Relaxed surfaces of Cu4Si4As4S3Se (Cm)

Miller indices refer to the conventional cell with roughly a = 10.9 Å, b = 7.6 Å, c = 7.6 Å, beta = 90.0°. A slab's termination, or an adsorbate's site, needn't be the most stable one. Unless it was free, the lattice is the bulk crystal's, which may come from another functional.

A (001) slab (8 As, 8 Cu, 6 S, 2 Se and 8 Si atoms), relaxed in r2SCAN with the first 16 atoms held:
32
Lattice="6.615 0 0 2.2786 6.2102 0 0 0 27.449" pbc="T T F"
As 0.954 0.666 11.017
Si 5.287 1.379 10.971
As 5.405 3.774 10.994
Si 3.116 4.488 10.971
Cu 2.29 1.599 12.741
S 4.4 0.759 12.794
S 2.228 3.869 12.794
Cu 6.685 4.668 12.814
Se 1.059 0.74 14.635
Cu 5.421 1.603 14.671
S 5.558 3.881 14.675
Cu 3.372 4.538 14.671
As 4.256 0.668 16.517
As 2.094 3.766 16.517
Si 6.416 4.48 16.523
Si 1.979 1.382 16.583
Se 1.171 0.818 6.905
S 5.606 3.915 7.082
Cu 5.722 1.742 7.561
Cu 3.606 4.771 7.561
Si 6.4 4.469 8.945
As 4.238 0.652 8.969
Si 1.948 1.36 8.952
As 2.072 3.754 8.969
As 5.378 3.755 18.539
As 0.936 0.654 18.589
Si 5.265 1.359 18.563
Si 3.089 4.474 18.563
Cu 6.923 4.834 19.919
Cu 2.488 1.738 19.955
S 4.453 0.794 20.419
S 2.279 3.907 20.419

A (010) slab (12 As, 12 Cu, 9 S, 3 Se and 12 Si atoms), relaxed in r2SCAN:
48
Lattice="7.5652 0 0 0.0033 10.8473 0 0 0 25.5082" pbc="T T F"
S 6.71 6.667 6.831
As 2.858 7.164 6.85
Cu 1.089 5.836 7.618
Si 4.848 6.405 7.706
S 0.828 3.877 8.62
As 4.688 9.718 8.742
Cu 6.372 7.968 8.763
Si 2.75 8.401 8.839
Se 0.755 9.487 8.795
As 4.758 4.318 8.962
Cu 6.584 2.939 9.523
Si 2.618 3.561 9.683
Cu 1.081 5.236 10.613
Si 4.729 0.072 10.74
As 2.704 1.453 10.827
S 6.751 6.7 10.836
As 2.823 6.929 10.803
Cu 0.869 10.71 10.836
S 6.547 1.21 10.883
Si 4.871 5.674 10.911
Cu 6.532 2.513 12.754
Si 2.846 2.808 12.754
Se 0.89 3.987 12.754
As 4.825 4.17 12.754
Cu 6.694 8.047 12.754
Si 2.771 8.318 12.754
S 0.974 9.463 12.754
As 4.785 9.581 12.754
S 6.547 1.21 14.626
Si 4.871 5.674 14.597
As 2.704 1.453 14.681
S 6.751 6.7 14.672
As 2.823 6.929 14.705
Cu 0.869 10.71 14.672
Si 4.729 0.072 14.768
Cu 1.081 5.236 14.895
Si 2.618 3.561 15.825
Cu 6.584 2.939 15.985
As 4.758 4.318 16.546
Cu 6.372 7.968 16.745
Si 2.75 8.401 16.669
Se 0.755 9.487 16.713
As 4.688 9.718 16.766
S 0.828 3.877 16.888
Si 4.848 6.405 17.802
Cu 1.089 5.836 17.89
S 6.71 6.667 18.677
As 2.858 7.164 18.658

A (211) slab (24 As, 24 Cu, 18 S, 6 Se and 24 Si atoms), relaxed in r2SCAN with the first 32 atoms held:
96
Lattice="10.7053 0 0 -0.0106 15.242 0 0 0 23.9377" pbc="T T F"
Si 3.409 0.439 10.879
Si 8.671 4.197 10.946
Si 8.714 8.039 10.918
Si 3.317 11.816 10.948
As 2.071 2.432 10.954
Cu 3.305 4.459 11.022
As 7.301 6.155 11.045
As 7.425 10.048 10.959
As 1.96 13.791 11.037
S 7.382 2.521 11.103
S 2.037 6.353 11.118
Cu 3.352 8.257 11.146
S 2.029 10.139 11.107
Cu 8.799 11.976 11.126
Se 7.412 13.949 11.054
Cu 8.761 0.717 11.154
Si 0.73 6.18 12.784
Si 6.036 13.78 12.823
As 4.757 0.547 12.864
Si 0.649 2.315 12.853
As 9.997 4.29 12.942
As 10.098 8.173 12.859
Si 5.993 9.938 12.851
Cu 0.627 10.199 12.926
As 4.623 11.895 12.95
S 10.066 0.638 13.011
Cu 6.131 2.475 13.031
Se 4.744 4.448 12.958
S 4.704 8.262 13.008
S 10.064 12.094 13.022
Cu 6.083 6.458 13.058
Cu 0.674 13.997 13.05
As 1.886 9.818 6.701
As 7.188 2.169 6.757
As 7.172 6.025 6.961
As 1.853 13.668 6.971
Se 1.947 2.428 7.125
S 2 6.273 7.192
S 7.349 13.838 7.176
S 7.27 10.063 7.279
Si 2.975 8.038 7.646
Si 8.297 0.376 7.664
Cu 8.195 8.009 7.698
Cu 2.993 0.325 7.781
Si 8.053 4.023 7.788
Si 2.71 11.654 7.783
Cu 8.319 11.973 7.944
Cu 2.97 4.432 7.953
Si 0.705 2.279 8.975
Cu 6.285 2.608 9.001
As 10.069 4.264 9.039
Si 6.042 6.061 8.972
Si 6.066 9.931 8.982
Cu 0.999 10.257 8.97
As 4.713 11.911 9.042
Si 0.699 13.672 8.97
Se 10.119 8.25 9.108
Cu 6.003 13.973 9.052
As 10.031 0.376 9.212
S 4.73 0.656 9.19
S 4.756 4.364 9.245
Cu 0.793 6.226 9.168
As 4.679 8.023 9.223
S 10.124 11.964 9.243
As 7.459 13.921 14.75
Si 3.265 0.466 14.752
As 1.903 2.413 14.846
Si 3.405 4.273 14.81
As 2.084 6.288 14.769
Si 8.608 8.078 14.753
As 7.278 10.054 14.825
Si 8.796 11.909 14.75
S 7.715 2.564 14.874
S 7.412 6.324 14.913
Se 2.326 10.167 14.895
S 2.057 13.954 14.898
Cu 9.059 0.615 15.096
Cu 8.965 4.601 15.13
Cu 3.757 8.13 15.12
Cu 3.641 12.277 15.159
Si 5.767 2.534 15.616
Si 0.313 10.157 15.798
Si 0.085 6.027 15.991
Si 5.485 13.667 15.982
Cu 5.573 6.396 16.235
Cu 0.246 14.058 16.225
Cu 0.165 2.364 16.453
Cu 5.543 10.038 16.458
As 4.716 0.602 16.613
As 4.689 4.249 16.746
As 9.97 8.181 16.676
As 9.955 11.95 16.77
S 10.173 4.407 17.126
S 4.655 8.164 17.13
S 4.852 12.07 17.143
Se 9.813 0.501 17.309

A (20-1) slab (24 As, 24 Cu, 18 S, 6 Se and 24 Si atoms), relaxed in r2SCAN with the first 36 atoms held:
96
Lattice="10.0482 0 0 -4.3386 14.0316 0 0 0 27.3833" pbc="T T F"
As 8.611 0.585 11.479
As -0.025 4.099 11.496
As 1.417 7.601 11.479
As 2.83 11.115 11.496
Cu 2.188 3.198 11.705
Cu 5.043 10.214 11.705
Cu 3.595 6.715 11.799
Cu -3.599 13.73 11.799
Cu 4.254 0.201 12.763
S 2.169 1.165 12.783
Cu 5.76 3.901 12.763
S 3.594 4.667 12.783
Cu 7.109 7.217 12.763
S 5.023 8.181 12.783
Cu -1.433 10.917 12.763
S -3.6 11.683 12.783
Si 7.782 0.922 13.661
Si -0.891 4.451 13.686
Si 0.588 7.938 13.661
Si 1.964 11.467 13.686
Se 5.71 1.765 13.884
S 7.201 5.247 13.912
Se -1.483 8.781 13.884
S 0.008 12.263 13.912
Si 1.38 1.486 14.725
Si 2.805 4.989 14.725
Si 4.235 8.501 14.725
Si 5.66 12.005 14.725
As 9.231 2.372 14.885
As 0.613 5.889 14.885
As 2.037 9.388 14.885
As 3.468 12.904 14.885
As 2.916 2.902 15.887
As 4.329 6.416 15.905
As 5.771 9.918 15.887
As -2.864 13.432 15.905
As 0.029 12.986 6.946
As 5.303 1.286 7
Cu 1.673 11.58 7.835
Cu 7.467 1.046 7.864
Cu 8.551 4.728 8.044
Cu -0.089 8.224 8.093
S 9.139 2.471 8.355
S 0.472 5.949 8.354
S 1.972 9.403 8.371
S 3.533 12.848 8.412
Cu 1.14 1.746 8.907
Cu 2.494 5.047 8.868
Cu 4.072 8.667 8.869
Si 6.606 5.488 9.008
Cu 5.458 11.922 8.998
Si -2.052 8.998 9.076
Si -0.736 12.696 9.12
Si 4.877 2.008 9.173
Se 4.385 6.38 9.299
S 5.898 9.824 9.396
Se -2.924 13.499 9.439
S 2.883 2.944 9.5
Si 8.398 2.702 10.372
Si -0.22 6.218 10.385
Si 1.228 9.739 10.368
Si 2.694 13.217 10.351
As 6.218 3.582 10.468
As 7.659 7.081 10.53
As -0.937 10.664 10.468
As 4.851 0.073 10.561
Cu 6.587 5.612 16.13
Cu -0.661 12.52 16.062
Cu -2.136 8.924 16.197
Cu 5.171 2.067 16.302
S -0.624 10.463 16.982
S 0.697 13.963 17.114
Cu 8.736 2.504 17.231
S 6.701 3.556 17.151
Cu 1.465 9.499 17.231
Cu 2.852 13.184 17.191
Cu 0.269 6.17 17.27
S -1.931 6.922 17.314
Si 2.078 3.186 18.134
Si 3.608 6.728 18.116
Si 4.815 10.324 18.086
Si -3.771 13.791 18.085
S 8.655 0.512 18.267
Se 0.038 4.073 18.426
S 1.679 7.547 18.389
Se 2.74 11.136 18.422
Si 7.373 8.484 18.543
Si 5.296 3.025 18.621
Si -1.596 10.716 18.88
Si 4.193 0.012 19.127
As 3.657 4.585 19.301
As 5.12 8.283 19.286
As 6.327 11.723 19.273
As 2.062 1.106 19.352
As 5.603 1.496 20.29
As -0.203 11.966 20.318
